Relaxed structures from a DFT study of the 180° domain wall on (11-20) in wurtzite Al0.917Sc0.083N

They can include metastable forms and reference structures, such as a clean host or a free molecule. Learned potentials proposed many of the starting structures, and made any amorphous part.

The alloy with the wall at one place (Al110N120Sc10), relaxed in r2SCAN+rVV10:
240
Lattice="9.9895 0 -0.0005 0 10.8766 0.0076 -0.0016 2.7347 23.6263" pbc="T T T"
N 5.373 10.134 0.688
N 7.827 2.999 0.815
Al 9.746 3.018 0.843
N 0.318 4.795 0.835
Al 2.225 4.795 0.844
N 5.316 4.82 0.824
Al 7.247 4.785 0.792
N 7.862 8.265 0.803
N 2.786 8.442 0.822
Al 4.734 8.426 0.793
Al 9.752 8.372 0.827
N 0.172 10.227 0.82
Al 2.163 10.205 0.831
Sc 7.473 10.23 0.754
N 2.782 3.019 0.86
Al 4.711 3.052 0.872
N 7.862 5.748 2.266
N 5.308 7.518 2.341
Al 7.218 7.504 2.347
Al 9.724 0.295 2.437
N 0.311 2.093 2.388
Al 2.194 2.09 2.386
Al 7.256 2.123 2.401
N 5.372 2.235 2.406
N 2.796 5.724 2.375
Al 4.692 5.721 2.35
Al 9.739 5.721 2.36
N 0.353 7.519 2.388
Al 2.238 7.528 2.378
N 2.699 11.142 2.377
Sc 4.795 11.144 2.355
N 7.812 0.335 2.523
N 5.175 4.813 3.913
N 2.828 8.429 3.949
Al 4.74 8.387 3.932
N 7.83 8.416 3.918
Al 9.728 8.427 3.938
N 7.881 2.89 3.989
N 2.784 2.984 3.957
Al 4.691 3.018 3.958
Al 9.753 2.979 3.975
N 0.296 4.813 3.956
Al 2.226 4.809 3.95
Sc 7.253 4.822 3.979
N 0.318 10.236 3.975
Al 2.22 10.235 3.968
Al 7.249 10.228 4.024
N 5.355 10.159 4.091
N 5.374 7.416 5.397
N 0.342 2.083 5.54
Al 2.235 2.086 5.533
N 5.318 2.098 5.491
Al 7.234 2.061 5.534
N 2.779 5.72 5.532
Al 4.688 5.683 5.478
Al 9.766 5.733 5.549
N 0.318 7.546 5.508
Al 2.21 7.537 5.515
Al 7.259 7.535 5.502
N 2.82 11.153 5.526
Al 4.732 11.186 5.541
Al 9.73 11.16 5.533
N 7.842 11.152 5.558
N 7.904 5.797 5.66
N 5.374 4.742 6.952
N 2.831 3.001 7.092
Al 4.742 2.979 7.068
N 7.824 2.994 7.092
Al 9.729 2.99 7.095
N 0.315 4.794 7.102
Al 2.209 4.802 7.097
Al 7.262 4.806 7.1
N 2.725 8.447 7.088
Sc 4.808 8.49 7.067
N 7.774 8.482 7.059
Al 9.713 8.453 7.067
N 0.309 10.261 7.098
Al 2.211 10.267 7.1
Al 7.253 10.313 7.12
N 5.372 10.452 7.131
N 0.282 7.524 8.628
Al 2.185 7.532 8.648
N 0.338 2.1 8.659
Al 2.239 2.103 8.661
Al 7.225 2.115 8.66
N 5.314 2.152 8.687
N 2.724 5.719 8.667
Sc 4.807 5.689 8.693
N 7.772 5.71 8.704
Al 9.715 5.704 8.663
Al 7.286 7.571 8.651
N 2.825 11.173 8.66
Al 4.729 11.226 8.693
N 7.832 11.211 8.666
Al 9.73 11.18 8.652
N 5.415 7.621 8.795
N 7.895 8.57 10.097
N 2.82 2.999 10.239
N 7.833 2.968 10.227
Al 9.726 2.981 10.232
N 0.318 4.779 10.217
Al 2.207 4.796 10.239
N 2.802 8.451 10.21
Al 9.758 8.481 10.173
N 0.353 10.274 10.197
Al 2.239 10.267 10.227
N 5.313 10.287 10.246
Al 7.218 10.305 10.202
Al 4.719 2.984 10.288
Al 7.247 4.749 10.28
Al 4.712 8.488 10.284
N 5.37 4.727 10.407
N 0.282 7.503 11.71
Al 9.706 11.17 11.722
N 0.319 2.069 11.783
Al 2.242 2.059 11.777
N 5.302 2.069 11.807
Al 7.222 2.08 11.777
N 7.872 5.59 11.791
N 2.786 5.719 11.778
Al 4.721 5.743 11.827
Al 9.766 5.695 11.759
Al 2.245 7.507 11.75
N 5.228 7.544 11.824
Sc 7.355 7.535 11.775
N 2.819 11.161 11.78
Al 4.741 11.184 11.794
N 7.785 11.184 11.765
N 9.781 10.159 13.292
Al 0.431 3.046 13.411
N 2.348 3 13.422
Al 5.405 3.038 13.426
N 7.318 3.016 13.419
Al 2.891 4.791 13.437
N 4.804 4.803 13.448
Al 7.95 4.761 13.448
N 9.875 4.803 13.41
Al 0.398 8.421 13.356
N 2.324 8.442 13.404
Al 2.929 10.222 13.424
N 4.843 10.255 13.432
Al 7.879 10.262 13.423
Al 5.384 8.478 13.451
N 7.269 8.533 13.555
N 9.763 7.458 14.821
Al 0.428 5.708 14.948
Al 2.938 7.53 14.95
Sc 0.369 11.206 14.949
Al 2.957 2.109 14.968
N 4.85 2.104 14.966
Al 7.893 2.153 14.973
N 9.77 2.28 14.973
N 2.323 5.735 14.974
Al 5.417 5.72 14.953
N 7.318 5.715 14.963
N 4.832 7.522 14.956
Al 7.89 7.522 14.973
N 2.443 11.167 14.976
Al 5.432 11.179 14.964
N 7.359 11.207 14.98
N 2.328 3.019 16.529
Al 5.418 3.022 16.519
N 7.319 3.034 16.54
Al 2.922 4.825 16.533
N 4.823 4.807 16.492
Al 7.916 4.835 16.542
Al 5.431 8.424 16.51
N 2.427 8.458 16.524
Al 2.979 10.264 16.549
N 4.894 10.256 16.549
Al 0.421 3.066 16.552
N 9.822 4.867 16.555
Sc 0.352 8.417 16.555
N 7.372 8.43 16.574
Al 7.857 10.282 16.58
N 9.725 10.341 16.67
Al 5.414 5.685 18.045
N 4.809 7.456 17.99
Al 2.916 2.116 18.095
N 4.815 2.121 18.058
Al 7.919 2.125 18.085
N 9.826 2.142 18.113
Al 0.425 5.701 18.15
N 2.319 5.722 18.101
N 7.322 5.722 18.108
Al 2.926 7.519 18.086
N 2.326 11.184 18.09
Al 5.417 11.225 18.101
N 7.313 11.202 18.136
Al 7.919 7.521 18.16
Al 0.423 11.216 18.151
N 9.804 7.457 18.273
N 4.781 4.758 19.545
Al 5.407 2.996 19.622
N 7.318 3.024 19.625
Al 0.43 3.007 19.685
N 2.325 2.997 19.677
Al 2.901 4.803 19.651
Al 7.94 4.821 19.663
N 9.849 4.799 19.705
Al 0.443 8.464 19.723
N 2.382 8.467 19.673
Sc 5.35 8.5 19.675
N 7.428 8.487 19.695
Al 2.896 10.322 19.678
Al 7.946 10.297 19.682
N 9.856 10.287 19.707
N 4.774 10.459 19.677
N 7.443 5.781 21.213
Al 7.985 7.567 21.242
N 4.812 13.028 21.225
Al 7.915 13.007 21.177
N 9.811 12.982 21.239
Al 0.448 5.732 21.26
N 2.371 5.715 21.261
Sc 5.363 5.694 21.289
N 9.887 7.548 21.287
Al 2.873 7.558 21.294
Al 0.433 11.19 21.267
N 2.32 11.197 21.26
Al 5.412 11.235 21.265
N 7.325 11.197 21.253
Al 2.914 12.996 21.259
N 4.726 7.605 21.382
N 7.329 3.148 22.61
Al 0.377 3.039 22.779
N 2.28 3.004 22.813
Al 5.432 3.02 22.763
N 9.875 4.837 22.818
Al 7.963 4.867 22.756
N 7.329 8.45 22.759
Al 0.426 8.479 22.819
N 2.323 8.483 22.829
Al 5.403 8.517 22.827
Al 7.931 10.209 22.762
Al 2.895 10.257 22.789
N 4.814 10.277 22.778
N 9.856 10.251 22.78
Al 2.869 4.782 22.86
N 4.766 4.721 22.976

The alloy with the wall at one place (Al110N120Sc10), relaxed in r2SCAN+rVV10:
240
Lattice="9.9895 0 -0.0018 0 10.8766 0.0073 -0.0045 2.7342 23.6264" pbc="T T T"
N 0.378 10.143 0.688
N 2.817 3.015 0.804
Al 4.724 3.006 0.834
N 7.807 2.963 0.838
Al 9.729 3.042 0.8
N 0.312 4.798 0.781
Al 2.233 4.788 0.822
N 2.869 8.433 0.801
Al 4.762 8.448 0.832
Al 9.744 8.414 0.765
Al 2.275 10.205 0.782
N 5.287 10.233 0.831
Al 7.217 4.727 0.861
N 5.301 4.77 0.875
Al 7.204 10.245 0.867
N 7.835 8.512 0.963
N 0.392 7.439 2.215
Sc 9.777 0.314 2.34
Al 9.725 5.691 2.325
Al 2.259 7.498 2.318
N 2.781 0.289 2.354
Al 4.705 0.28 2.365
N 7.699 0.3 2.406
Al 2.25 2.133 2.361
N 5.285 2.081 2.371
Al 7.185 2.096 2.382
N 0.378 2.266 2.368
N 2.827 5.699 2.369
Al 4.718 5.702 2.37
N 7.819 5.717 2.365
N 5.301 7.506 2.353
Al 7.199 7.522 2.405
N 2.82 3.009 3.944
Al 4.719 3.005 3.921
N 7.816 3.011 3.925
Al 9.725 3.049 3.946
Al 2.221 4.815 3.939
N 5.322 4.788 3.899
Al 7.225 4.812 3.934
N 0.318 4.852 3.947
N 2.768 8.412 3.937
Al 4.706 8.408 3.908
Sc 9.791 8.399 3.945
N 5.248 10.237 3.949
N 7.713 8.443 3.965
Al 7.166 10.248 3.961
Al 2.28 10.266 3.971
N 0.414 10.326 4.069
Al 4.725 5.665 5.449
N 5.324 7.437 5.39
N 0.321 2.127 5.512
Al 2.225 2.107 5.505
N 5.319 2.104 5.458
Al 7.223 2.101 5.477
N 2.817 5.698 5.513
N 7.825 5.711 5.496
Al 9.718 5.688 5.542
Al 2.225 7.502 5.546
Al 7.212 7.503 5.501
N 2.826 11.179 5.536
Al 4.721 11.206 5.496
N 7.818 11.174 5.491
Al 9.72 11.201 5.55
N 0.342 7.444 5.667
N 5.363 4.737 6.943
Al 4.729 2.98 7.024
N 7.818 2.981 7.035
Al 7.245 4.786 7.039
N 2.82 3.005 7.072
Al 9.714 2.991 7.08
N 0.291 4.786 7.103
Al 2.196 4.802 7.076
Al 9.704 8.448 7.12
N 2.712 8.457 7.1
Sc 4.787 8.487 7.071
N 7.761 8.458 7.068
N 0.282 10.272 7.113
Al 2.19 10.275 7.088
Al 7.25 10.308 7.072
N 5.371 10.444 7.068
N 0.339 2.089 8.636
Al 2.229 2.101 8.639
N 5.314 2.134 8.624
Al 7.219 2.111 8.601
N 7.772 5.728 8.627
N 2.818 11.176 8.649
Al 4.72 11.215 8.648
N 2.698 5.728 8.652
Sc 4.776 5.675 8.682
Al 9.699 5.722 8.657
N 0.266 7.537 8.687
Al 2.158 7.538 8.665
Al 7.266 7.547 8.669
N 7.816 11.181 8.661
Al 9.712 11.177 8.679
N 5.405 7.586 8.776
N 7.87 3.077 10.047
N 2.789 3.029 10.188
Al 4.716 2.989 10.181
Al 9.768 3.036 10.16
N 0.273 4.828 10.216
Al 2.184 4.803 10.206
Al 7.267 4.808 10.213
N 2.782 8.45 10.197
Al 4.706 8.483 10.219
N 7.84 8.451 10.186
Al 9.739 8.482 10.218
Al 2.237 10.238 10.187
N 5.283 10.238 10.15
Al 7.206 10.193 10.158
N 0.319 10.257 10.205
N 5.365 4.703 10.369
N 4.823 1.973 11.73
Al 2.879 2.055 11.819
Sc 7.819 2.077 11.821
N 9.937 2.112 11.819
N 2.298 5.744 11.846
Al 2.892 7.513 11.849
N 4.807 7.538 11.836
Al 7.912 7.538 11.83
N 7.284 11.022 11.822
Al 5.377 11.097 11.815
N 2.339 11.151 11.846
N 7.371 5.747 11.878
Al 0.384 5.76 11.865
Al 5.436 5.782 11.894
N 9.834 7.547 11.865
Al 0.428 11.18 11.852
N 7.261 8.494 13.283
Al 0.454 3.013 13.4
N 2.407 3.009 13.409
Sc 5.281 3.019 13.434
Al 7.937 4.816 13.437
N 9.846 4.82 13.419
Al 2.885 4.87 13.398
N 4.749 4.986 13.418
N 2.346 8.449 13.398
Al 0.45 8.456 13.397
Al 5.383 8.458 13.36
Al 7.909 10.241 13.374
Al 2.91 10.257 13.395
N 4.798 10.254 13.382
N 9.813 10.256 13.391
N 7.34 3.058 13.532
Al 2.885 2.073 15.025
Al 7.916 2.1 15.023
N 9.833 2.104 14.971
N 7.272 5.604 15.004
Al 0.439 5.732 14.991
N 2.333 5.735 14.991
Al 5.385 5.737 14.992
Al 2.925 7.545 14.974
N 9.916 7.549 14.97
N 4.867 7.55 14.95
Sc 7.844 7.555 14.997
Al 5.405 11.115 14.959
Al 0.404 11.164 14.96
N 2.293 11.157 14.953
N 7.328 11.151 14.963
N 4.771 2 15.149
N 4.752 10.171 16.426
Al 0.407 3.024 16.54
N 2.295 3.028 16.543
Al 2.908 4.822 16.548
N 4.81 4.819 16.534
N 9.806 4.829 16.544
N 2.324 8.444 16.54
Al 5.376 8.43 16.534
Al 0.44 8.452 16.545
Al 2.88 10.248 16.509
N 9.842 10.26 16.531
Al 5.409 3.035 16.584
N 7.323 2.992 16.591
Al 7.9 4.795 16.569
Al 7.936 10.288 16.557
N 7.266 8.54 16.704
N 4.756 7.46 18.003
Al 7.941 2.131 18.145
N 9.844 2.127 18.111
Al 2.88 2.163 18.124
Al 0.41 5.726 18.114
N 2.307 5.714 18.116
Al 5.4 5.709 18.099
N 7.317 5.75 18.117
Al 2.88 7.52 18.092
N 9.84 7.543 18.106
Al 0.426 11.189 18.097
N 2.355 11.194 18.092
Sc 5.351 11.222 18.088
N 7.44 11.203 18.103
N 4.758 2.298 18.164
Al 7.934 7.558 18.157
Al 0.415 3.035 19.676
N 2.308 3.037 19.697
Al 5.408 3.084 19.716
N 7.317 3.06 19.677
Al 2.908 4.84 19.691
Al 7.908 4.843 19.678
N 9.81 4.839 19.68
N 4.818 4.878 19.712
Al 0.42 8.444 19.684
N 2.349 8.437 19.687
Sc 5.355 8.419 19.721
N 7.448 8.463 19.738
Al 2.841 10.284 19.699
Al 7.974 10.288 19.654
N 9.885 10.276 19.673
N 4.703 10.334 19.791
N 7.263 11.281 21.081
Al 5.387 11.245 21.241
Al 2.915 13.009 21.249
Al 7.906 13.028 21.229
N 9.806 12.997 21.219
Al 0.417 5.72 21.261
N 2.303 5.724 21.259
Al 5.418 5.709 21.306
N 7.323 5.708 21.253
Al 2.873 7.522 21.291
Al 7.955 7.492 21.279
N 9.852 7.527 21.257
Al 0.417 11.196 21.259
N 2.318 11.205 21.276
N 4.807 13.032 21.269
N 4.74 7.442 21.408
Al 0.434 3.031 22.748
N 2.352 3.048 22.782
Al 5.396 3.037 22.815
N 7.32 3.009 22.812
Al 2.916 4.817 22.794
N 4.838 4.801 22.833
Al 7.895 4.789 22.807
N 9.817 4.804 22.802
N 7.28 8.275 22.811
Al 0.412 8.496 22.784
N 2.34 8.495 22.809
Al 2.943 10.257 22.784
N 4.944 10.256 22.813
Sc 7.697 10.252 22.799
N 9.809 10.252 22.753
Al 5.372 8.4 22.851

The alloy with the wall at one place (Al110N120Sc10), relaxed in r2SCAN+rVV10:
240
Lattice="9.9895 0 0 0 10.8766 0 -0.0088 2.75 23.6245" pbc="T T T"
N 0.378 10.143 0.689
N 2.818 3.014 0.804
Al 4.725 3.005 0.832
N 7.808 2.963 0.839
Al 9.73 3.041 0.803
N 0.313 4.798 0.781
Al 2.233 4.787 0.822
N 2.87 8.433 0.802
Al 4.762 8.448 0.831
Al 9.745 8.413 0.767
Al 2.275 10.204 0.782
N 5.288 10.232 0.831
Al 7.218 4.727 0.86
N 5.302 4.769 0.871
Al 7.205 10.246 0.867
N 7.836 8.512 0.963
N 0.392 7.439 2.216
Sc 9.778 0.313 2.343
Al 9.727 5.69 2.326
Al 2.259 7.497 2.319
N 2.781 0.287 2.356
Al 4.705 0.278 2.365
N 7.7 0.299 2.408
Al 2.25 2.131 2.361
N 5.286 2.079 2.368
Al 7.186 2.096 2.382
N 0.378 2.265 2.369
N 2.827 5.697 2.369
Al 4.718 5.701 2.366
N 7.821 5.717 2.364
N 5.302 7.505 2.352
Al 7.199 7.521 2.405
N 2.82 3.006 3.945
Al 4.72 3.002 3.918
N 7.816 3.011 3.928
N 0.32 4.85 3.947
Al 2.223 4.812 3.942
N 5.323 4.787 3.89
Al 7.226 4.812 3.931
N 2.769 8.41 3.939
Al 4.708 8.405 3.909
Sc 9.789 8.399 3.948
N 5.247 10.233 3.948
Al 9.726 3.048 3.95
N 7.712 8.443 3.965
Al 7.165 10.248 3.963
Al 2.279 10.264 3.973
N 0.413 10.326 4.072
N 5.319 2.096 5.45
Al 4.725 5.663 5.438
N 5.325 7.435 5.391
N 0.318 2.127 5.517
Al 2.22 2.102 5.502
Al 7.223 2.098 5.478
N 2.817 5.696 5.517
N 7.831 5.712 5.491
Al 9.724 5.688 5.542
Al 2.222 7.497 5.545
Al 7.212 7.504 5.501
N 2.824 11.173 5.539
Al 4.72 11.202 5.495
N 7.815 11.173 5.496
Al 9.716 11.201 5.553
N 0.341 7.445 5.668
N 5.371 4.714 6.909
Al 4.714 2.973 7.011
N 7.827 2.984 7.042
Al 7.244 4.778 7.024
N 2.814 3.003 7.066
Al 9.717 2.995 7.094
N 0.305 4.786 7.106
Al 2.211 4.801 7.094
Al 9.706 8.45 7.129
N 2.694 8.452 7.107
Sc 4.763 8.492 7.068
N 7.775 8.468 7.064
N 0.282 10.272 7.117
Al 2.18 10.27 7.097
Al 7.246 10.308 7.085
N 5.373 10.438 7.068
N 0.318 2.1 8.636
Al 2.242 2.085 8.615
N 5.272 2.12 8.585
Al 7.195 2.095 8.568
Sc 4.861 5.677 8.648
N 7.75 5.727 8.599
Al 9.713 5.732 8.63
Al 2.169 7.5 8.647
Al 7.283 7.541 8.631
N 2.794 11.176 8.632
Al 4.717 11.224 8.624
N 7.809 11.199 8.648
N 2.733 5.716 8.66
N 0.234 7.527 8.684
N 5.39 7.586 8.726
Al 9.727 11.207 8.654
N 7.268 3.103 10.139
Al 5.363 3.003 10.246
N 4.82 10.222 10.234
Al 0.44 3.047 10.272
N 2.341 3.02 10.261
Al 2.875 4.801 10.325
Al 7.879 4.831 10.269
N 9.799 4.815 10.289
N 2.3 8.447 10.28
N 7.392 8.442 10.269
Al 0.382 8.47 10.312
Al 5.464 8.488 10.318
Al 2.905 10.213 10.265
Al 7.917 10.215 10.27
N 9.832 10.261 10.29
N 4.774 4.737 10.459
N 4.799 1.983 11.693
Al 2.898 2.066 11.783
Sc 7.894 2.097 11.791
N 9.968 2.103 11.835
Al 0.4 5.738 11.834
N 2.286 5.748 11.839
N 7.323 5.73 11.848
Al 2.911 7.543 11.812
Al 7.923 7.542 11.814
N 4.81 7.56 11.811
N 7.269 11.038 11.804
N 2.339 11.135 11.817
Al 5.389 11.099 11.78
Al 0.457 11.152 11.826
Al 5.409 5.767 11.872
N 9.816 7.54 11.858
N 7.266 8.494 13.286
Al 0.472 3.012 13.418
N 2.426 3.009 13.409
Sc 5.276 3.014 13.422
Al 7.927 4.811 13.429
N 9.846 4.821 13.415
Al 2.887 4.875 13.411
N 4.755 4.991 13.431
N 2.354 8.447 13.395
Al 0.449 8.451 13.404
Al 5.381 8.465 13.369
Al 7.904 10.248 13.376
Al 2.915 10.26 13.396
N 4.808 10.268 13.377
N 9.818 10.257 13.391
N 7.346 3.042 13.508
Al 2.893 2.076 15.024
Al 7.919 2.1 15.015
N 9.837 2.104 14.977
N 7.276 5.6 14.998
Al 0.436 5.731 14.988
N 2.331 5.738 14.995
Al 5.389 5.739 14.997
Al 2.926 7.546 14.972
N 9.916 7.548 14.975
N 4.869 7.553 14.952
Sc 7.844 7.555 14.998
Al 5.409 11.12 14.957
Al 0.407 11.164 14.957
N 2.297 11.16 14.95
N 7.332 11.153 14.963
N 4.779 2.006 15.145
N 4.754 10.175 16.425
Al 0.411 3.025 16.542
N 2.299 3.029 16.543
N 4.813 4.822 16.538
N 9.809 4.829 16.546
N 2.327 8.446 16.54
Al 5.378 8.434 16.536
Al 0.443 8.453 16.546
Al 2.882 10.25 16.508
N 9.846 10.261 16.533
Al 5.413 3.039 16.583
N 7.326 2.993 16.585
Al 2.91 4.824 16.551
Al 7.903 4.795 16.567
Al 7.94 10.289 16.557
N 7.267 8.541 16.704
N 4.758 7.463 18.003
Al 7.944 2.132 18.142
N 9.846 2.128 18.114
Al 2.883 2.164 18.123
Al 0.412 5.727 18.113
N 2.309 5.716 18.117
Al 5.402 5.712 18.101
N 7.32 5.751 18.115
Al 2.881 7.521 18.092
N 9.842 7.544 18.108
Al 0.429 11.19 18.096
N 2.357 11.195 18.091
Sc 5.354 11.223 18.088
N 7.443 11.205 18.102
N 4.762 2.299 18.162
Al 7.936 7.56 18.157
Al 0.417 3.036 19.676
N 2.31 3.038 19.697
Al 5.41 3.085 19.715
N 7.319 3.061 19.675
Al 2.91 4.841 19.691
Al 7.91 4.844 19.677
N 9.812 4.839 19.682
N 4.82 4.879 19.712
Al 0.422 8.445 19.684
N 2.351 8.438 19.687
Sc 5.357 8.42 19.721
N 7.45 8.464 19.738
Al 2.843 10.285 19.699
Al 7.976 10.289 19.653
N 9.887 10.277 19.675
N 4.704 10.335 19.79
N 7.265 11.282 21.081
Al 5.389 11.246 21.24
Al 2.916 13.009 21.249
Al 7.907 13.029 21.227
N 9.808 12.997 21.221
Al 0.418 5.72 21.261
N 2.304 5.724 21.26
Al 5.42 5.71 21.306
N 7.324 5.709 21.253
Al 2.875 7.522 21.291
Al 7.957 7.493 21.278
N 9.854 7.527 21.259
Al 0.419 11.196 21.259
N 2.32 11.205 21.276
N 4.809 13.032 21.268
N 4.741 7.442 21.407
Al 0.434 3.031 22.749
N 2.353 3.047 22.783
Al 5.397 3.037 22.815
N 7.321 3.009 22.812
Al 2.917 4.816 22.794
N 4.839 4.801 22.832
Al 7.896 4.789 22.806
N 9.818 4.804 22.804
N 7.282 8.276 22.81
Al 5.374 8.401 22.849
Al 0.413 8.496 22.784
N 2.341 8.494 22.809
Al 2.944 10.257 22.784
N 4.945 10.256 22.812
Sc 7.698 10.253 22.799
N 9.811 10.252 22.755

The alloy with the wall at one place (Al110N120Sc10), relaxed in r2SCAN+rVV10:
240
Lattice="9.9895 0 0 0 10.8766 0 -0.0088 2.75 23.6245" pbc="T T T"
N 0.385 10.143 0.693
N 2.825 3.016 0.807
Al 4.731 3.006 0.837
N 7.814 2.964 0.841
Al 9.737 3.042 0.805
N 0.319 4.798 0.785
Al 2.24 4.788 0.825
N 2.876 8.434 0.805
Al 4.769 8.449 0.834
Al 9.751 8.414 0.77
Al 2.282 10.205 0.785
N 5.295 10.233 0.835
Al 7.224 4.728 0.863
N 5.309 4.77 0.876
Al 7.211 10.246 0.87
N 7.842 8.512 0.966
N 0.399 7.439 2.219
Sc 9.785 0.314 2.345
Al 9.733 5.69 2.329
Al 2.267 7.498 2.321
N 2.789 0.288 2.357
Al 4.713 0.28 2.369
N 7.707 0.299 2.409
Al 2.258 2.132 2.364
N 5.293 2.08 2.373
Al 7.193 2.096 2.384
N 0.386 2.265 2.371
N 2.835 5.699 2.371
Al 4.726 5.702 2.372
N 7.827 5.717 2.368
N 5.309 7.506 2.355
Al 7.207 7.522 2.408
N 2.829 3.009 3.947
Al 4.728 3.005 3.923
N 7.825 3.01 3.928
Al 2.23 4.814 3.941
N 5.331 4.788 3.899
Al 7.234 4.811 3.936
N 0.326 4.851 3.95
N 2.777 8.412 3.939
Al 4.715 8.408 3.91
Al 9.734 3.048 3.951
N 7.722 8.443 3.967
Sc 9.799 8.399 3.95
N 5.257 10.236 3.953
Al 7.175 10.248 3.964
Al 2.289 10.265 3.974
N 0.423 10.325 4.072
Al 4.734 5.665 5.447
N 5.333 7.436 5.391
N 0.331 2.126 5.515
Al 2.234 2.106 5.507
N 5.329 2.103 5.459
Al 7.232 2.099 5.478
N 2.825 5.697 5.513
N 7.834 5.711 5.497
Al 9.727 5.686 5.546
Al 2.232 7.5 5.547
Al 7.221 7.503 5.503
N 2.837 11.178 5.538
Al 4.731 11.207 5.501
N 7.827 11.174 5.494
Al 9.729 11.2 5.554
N 0.35 7.442 5.67
N 5.375 4.735 6.936
Al 4.738 2.979 7.026
N 7.83 2.981 7.034
Al 7.256 4.785 7.04
N 2.829 3.005 7.074
Al 9.726 2.986 7.088
N 0.298 4.783 7.107
Al 2.204 4.802 7.077
Al 9.715 8.445 7.128
N 2.716 8.457 7.101
Sc 4.791 8.492 7.067
N 7.773 8.461 7.068
N 0.293 10.27 7.115
Al 2.202 10.276 7.091
Al 7.262 10.31 7.079
N 5.384 10.446 7.074
N 0.354 2.087 8.644
Al 2.25 2.099 8.637
N 5.317 2.147 8.63
Al 7.23 2.119 8.598
N 2.709 5.725 8.647
N 7.771 5.725 8.629
Sc 4.794 5.673 8.669
Al 9.708 5.718 8.66
N 0.267 7.536 8.696
Al 2.169 7.538 8.661
Al 7.271 7.549 8.659
N 2.835 11.169 8.65
Al 4.746 11.216 8.654
N 7.823 11.179 8.668
Al 9.725 11.17 8.678
N 5.404 7.595 8.768
N 7.901 3.095 10.044
N 2.803 3.016 10.218
Al 4.721 2.979 10.226
Al 9.764 3.029 10.177
N 0.308 4.831 10.24
Al 2.193 4.822 10.228
Al 7.256 4.829 10.243
N 2.813 8.447 10.212
N 7.835 8.429 10.212
Al 4.711 8.467 10.248
N 0.351 10.24 10.212
N 5.316 10.249 10.199
Al 7.223 10.213 10.205
Al 2.236 10.251 10.205
Al 9.717 8.448 10.259
N 5.373 4.727 10.403
N 5.294 1.993 11.671
Sc 7.399 2.07 11.737
Al 7.204 7.522 11.732
N 7.898 11.008 11.734
Al 4.711 11.144 11.731
N 0.266 2.096 11.782
Al 2.231 2.077 11.759
N 2.771 5.741 11.756
N 7.826 5.746 11.8
Al 4.7 5.774 11.801
Al 9.744 5.761 11.79
N 0.326 7.543 11.796
Al 2.243 7.529 11.76
N 5.276 7.537 11.764
Al 9.791 11.127 11.769
N 2.774 11.165 11.762
N 7.278 8.518 13.306
Al 0.418 3.024 13.446
N 2.395 3.007 13.426
Sc 5.225 3.018 13.44
N 9.859 4.814 13.441
Al 2.853 4.854 13.435
Al 0.464 8.467 13.442
N 2.383 8.452 13.416
Al 5.376 8.488 13.39
Al 2.899 10.25 13.425
Al 7.938 10.226 13.41
N 9.866 10.238 13.444
N 4.812 10.267 13.393
N 7.337 3.044 13.528
Al 7.916 4.79 13.456
N 4.74 4.973 13.461
Al 2.886 2.074 15.036
Al 7.908 2.098 15.018
N 9.823 2.099 14.989
N 7.273 5.601 15.004
Al 0.438 5.732 14.995
N 2.324 5.743 15.001
Al 5.393 5.737 14.995
Al 2.941 7.543 14.974
N 4.873 7.549 14.955
N 9.918 7.543 14.981
Sc 7.85 7.551 14.985
Al 5.414 11.12 14.957
Al 0.419 11.168 14.976
N 2.3 11.164 14.965
N 7.332 11.152 14.965
N 4.769 1.996 15.165
N 4.761 10.17 16.428
N 2.294 3.032 16.55
N 4.812 4.823 16.541
N 2.33 8.444 16.542
Al 5.386 8.431 16.538
Al 2.89 10.247 16.517
N 9.849 10.261 16.544
Al 0.406 3.026 16.552
Al 5.411 3.039 16.591
N 7.323 2.992 16.594
Al 2.911 4.825 16.556
Al 7.901 4.794 16.573
N 9.806 4.83 16.553
Al 0.446 8.452 16.552
Al 7.943 10.287 16.561
N 7.276 8.536 16.7
N 4.762 7.463 18.006
Al 7.944 2.131 18.148
N 9.847 2.127 18.121
Al 2.884 2.166 18.13
Al 0.414 5.727 18.119
N 2.312 5.716 18.122
Al 5.404 5.711 18.105
N 7.321 5.751 18.12
Al 2.885 7.522 18.095
N 9.846 7.543 18.113
Al 0.432 11.189 18.105
N 2.361 11.195 18.097
Sc 5.355 11.224 18.09
N 7.444 11.203 18.106
N 4.762 2.301 18.171
Al 7.939 7.558 18.158
Al 0.419 3.036 19.682
N 2.312 3.039 19.703
Al 5.413 3.086 19.721
N 7.321 3.061 19.681
Al 2.914 4.842 19.696
Al 7.912 4.844 19.682
N 9.815 4.839 19.687
N 4.823 4.88 19.717
Al 0.426 8.445 19.689
N 2.355 8.439 19.691
Sc 5.361 8.42 19.724
N 7.454 8.463 19.739
Al 2.848 10.285 19.704
Al 7.979 10.288 19.657
N 9.891 10.276 19.681
N 4.709 10.336 19.794
N 7.269 11.282 21.084
Al 5.394 11.246 21.244
Al 7.912 13.029 21.232
N 9.812 12.997 21.227
Al 0.423 5.721 21.266
N 2.309 5.725 21.264
Al 5.424 5.71 21.31
N 7.329 5.709 21.256
Al 2.88 7.522 21.295
Al 7.961 7.493 21.28
N 9.858 7.527 21.263
Al 0.423 11.196 21.264
N 2.324 11.206 21.28
Al 2.921 13.01 21.254
N 4.813 13.032 21.273
N 4.746 7.443 21.412
Al 0.44 3.031 22.753
N 2.358 3.049 22.787
Al 5.402 3.038 22.819
N 7.326 3.01 22.816
Al 2.922 4.817 22.798
N 4.845 4.801 22.837
Al 7.902 4.79 22.81
N 9.823 4.804 22.808
N 7.287 8.276 22.813
Al 0.418 8.496 22.788
N 2.346 8.495 22.812
Al 2.95 10.258 22.788
N 4.951 10.256 22.816
Sc 7.704 10.253 22.802
N 9.816 10.252 22.759
Al 5.379 8.401 22.853
